Relaxed structures from a DFT study of the gas-phase reaction HN(CH3)2 + cyclo[CH2SiH2CH2SiH2] → CH3N(CH3)SiH2CH2SiH2CH3; second reactant: a molecular model of a carbosilane ring of two Si, surface modeled: a low-k organosilicate

They can include metastable forms and fragments. Learned potentials proposed many of the starting structures.

A free molecule (4 C, 15 H, 1 N and 2 Si atoms, singlet), relaxed in ωB97X-D3(BJ):
22
pbc="F F F"
C -1.483 1.671 1.294
H -2.517 1.32 1.439
H -1.386 2.654 1.779
H -0.807 0.968 1.804
Si -1.064 1.781 -0.525
H -1.908 2.836 -1.159
H 0.354 2.201 -0.699
C -1.349 0.147 -1.394
H -0.944 0.191 -2.417
H -2.434 -0.032 -1.488
Si -0.609 -1.275 -0.446
H -0.611 -2.501 -1.305
H -1.423 -1.576 0.763
N 0.961 -0.843 0.123
C 1.509 -1.426 1.333
H 2.173 -0.704 1.843
H 2.102 -2.342 1.135
H 0.7 -1.69 2.031
C 1.976 -0.436 -0.831
H 2.642 0.327 -0.39
H 1.512 0.013 -1.722
H 2.605 -1.284 -1.166
